Crystal record: Na2LiAs (P63/mmc)

Na2LiAs was derived from Na2LiSb (P63/mmc; itself a constructed crystal) by replacing Sb by As.

VASP relaxed the cell in PBEsol, with PBE PAW potentials (Li_sv, Na_pv, As), a 520 eV cutoff, Gaussian smearing of 0.02 eV. A copy was also relaxed with the hybrid HSE06 (VASP).

Computing times, on virtual CPUs of a shared Intel Xeon server
Method | k-points | One run
PBEsol (VASP) | 6×6×3 | 35 s on 1 CPU
r2SCAN (VASP) | 6×6×3 | 2.2 min on 1 CPU
HSEsol (VASP) | 4×4×2 | 1.8 min on 6 CPUs
HSE06 (VASP) | 4×4×2 | 2.2 min on 8 CPUs
One run is the wall time to compute the 8-atom cell from scratch, at fixed geometry with those k-points, plus any analysis of its bands, orbitals and charges, which differs between methods. Semilocal runs correct the energies, forces and stresses of HSE06 (VASP) for a coarse k-mesh, and a single run's time leaves them out.

For the thermal conductivity, force constants were fitted to randomly displaced supercells, with k-meshes of their own, for the phonons' Boltzmann equation with three-phonon, four-phonon and isotope scattering. The crystal is perfect, ordered and at its 0 K volume, and conduction and scattering by electrons are left out. With PBEsol, half of about 90 measured crystals came within a fifth and nine in ten within a factor of 1.7, not counting the softest and most anharmonic, for which no value is given. Heat that tunnels between modes is added, by Wigner's formula. A random alloy can conduct several times less than an ordered one, and tens of times less if its masses differ widely. A learned potential lacks long-range dipole forces, and is typically 10 to 25% from DFT. The HSE06 k-mesh is coarse, which can put its gap about 0.1 eV off.

The crystal is hexagonal (P63/mmc). Its primitive cell in JSON:
{"lattice_angstrom": [[4.6572, 0.0, 0.0], [-2.3286, 4.0333, 0.0], [0.0, 0.0, 9.1334]], "species": ["Li", "Li", "Na", "Na", "Na", "Na", "As", "As"], "fractional": [[0.0, 0.0, 0.25], [0.0, 0.0, 0.75], [0.3333, 0.6667, 0.5856], [0.6667, 0.3333, 0.4144], [0.6667, 0.3333, 0.0856], [0.3333, 0.6667, 0.9144], [0.3333, 0.6667, 0.25], [0.6667, 0.3333, 0.75]]}

At 0 K, PBEsol finds no imaginary vibration at the zone centre.

Band gap (eV): PBEsol gives 0.45, HSE06 gives 1.12
Formation energy (eV/atom): PBEsol gives −0.501, HSE06 gives −0.595
Volume per atom (Å³): PBEsol gives 21.45, HSE06 gives 21.54
Mean lattice thermal conductivity at 300 K (W/(m K)): PBEsol gives 2.30

In PBEsol the gap is direct; the valence edge is mainly As p; the conduction edge is mainly As s and Na s. The machine-learned potential PET-MAD-S 1.6+D3(BJ) disagrees on the mean lattice thermal conductivity at 300 K, giving 3.54 W/(m K).